Relaxed surfaces of ScTeIr (F-43m)

Miller indices refer to the conventional cell with roughly a = 6.4 Å. A slab's termination, or an adsorbate's site, needn't be the most stable one. Unless it was free, the lattice is the bulk crystal's, which may come from another functional.

A (110) slab (4 Ir, 4 Sc and 4 Te atoms), relaxed in RPBE:
12
Lattice="4.5147 0 0 0 6.3847 0 0 0 21.672" pbc="T T F"
Te 0 3.255 7.278
Sc 0 0.061 7.57
Ir 2.257 1.555 7.697
Sc 2.257 3.158 9.665
Ir 0 4.81 9.723
Te 2.257 6.316 9.742
Ir 2.257 1.618 11.949
Te 0 3.123 11.93
Sc 0 6.351 12.007
Ir 0 4.748 13.975
Sc 2.257 3.253 14.102
Te 2.257 0.062 14.394

A (110) slab with C added as an adsorbate (1 C, 8 Ir, 8 Sc and 8 Te atoms), relaxed in RPBE with the first 12 atoms held:
25
Lattice="4.5147 6.3847 0 -4.5147 6.3847 0 0 0 21.672" pbc="T T F"
Te 0 3.255 6.028
Te 0 9.639 6.028
Sc 0 0.061 6.32
Sc 0 6.445 6.32
Ir -2.257 7.94 6.447
Ir 2.257 7.94 6.447
Sc -2.257 9.543 8.415
Sc 2.257 9.543 8.415
Ir 0 4.81 8.473
Te -2.257 6.316 8.492
Te 2.257 6.316 8.492
Ir 0 11.195 8.473
Te 0.009 3.099 10.666
Ir -2.268 7.94 10.712
Ir 2.268 7.96 10.716
Te -0.005 9.541 10.7
Sc 0.002 12.712 10.731
Sc -0.004 6.33 10.753
Ir -0.028 4.673 12.735
Sc 2.316 9.464 12.938
Te -2.331 6.285 13.032
Te 2.28 6.346 13.034
Sc 2.089 2.985 13.077
Ir -0.031 10.844 13.149
C -0.783 9.908 14.454

A (110) slab with C added as an adsorbate (1 C, 8 Ir, 8 Sc and 8 Te atoms), relaxed in RPBE with the first 12 atoms held:
25
Lattice="4.5147 6.3847 0 -4.5147 6.3847 0 0 0 21.672" pbc="T T F"
Te 0 3.255 6.028
Te 0 9.639 6.028
Sc 0 0.061 6.32
Sc 0 6.445 6.32
Ir -2.257 7.94 6.447
Ir 2.257 7.94 6.447
Sc -2.257 9.543 8.415
Sc 2.257 9.543 8.415
Ir 0 4.81 8.473
Te -2.257 6.316 8.492
Te 2.257 6.316 8.492
Ir 0 11.195 8.473
Te 0 3.095 10.672
Ir -2.282 7.947 10.721
Ir 2.282 7.947 10.721
Te 0 9.533 10.677
Sc 0 12.707 10.746
Sc 0 6.322 10.756
Ir 0 4.67 12.733
Sc -2.298 9.465 12.96
Sc 2.298 9.465 12.96
Te -2.293 6.329 13.051
Te 2.293 6.329 13.051
Ir 0 10.846 13.406
C 0 10.157 15.013

A (110) slab (8 Ir, 8 Sc and 8 Te atoms), relaxed in RPBE with the first 12 atoms held:
24
Lattice="4.5147 6.3847 0 -4.5147 6.3847 0 0 0 21.672" pbc="T T F"
Te 0 3.255 6.028
Te 0 9.639 6.028
Sc 0 0.061 6.32
Sc 0 6.445 6.32
Ir -2.257 7.94 6.447
Ir 2.257 7.94 6.447
Sc -2.257 9.543 8.415
Sc 2.257 9.543 8.415
Ir 0 4.81 8.473
Te -2.257 6.316 8.492
Te 2.257 6.316 8.492
Ir 0 11.195 8.473
Te 0 3.123 10.68
Ir -2.258 7.999 10.698
Ir 2.258 8 10.699
Te 0 9.506 10.68
Sc 0 6.349 10.757
Sc 0 12.735 10.759
Ir 0 4.745 12.726
Ir -0.001 11.128 12.727
Sc -2.258 3.251 12.853
Sc 2.256 3.251 12.853
Te -2.258 6.447 13.146
Te 2.257 6.447 13.148
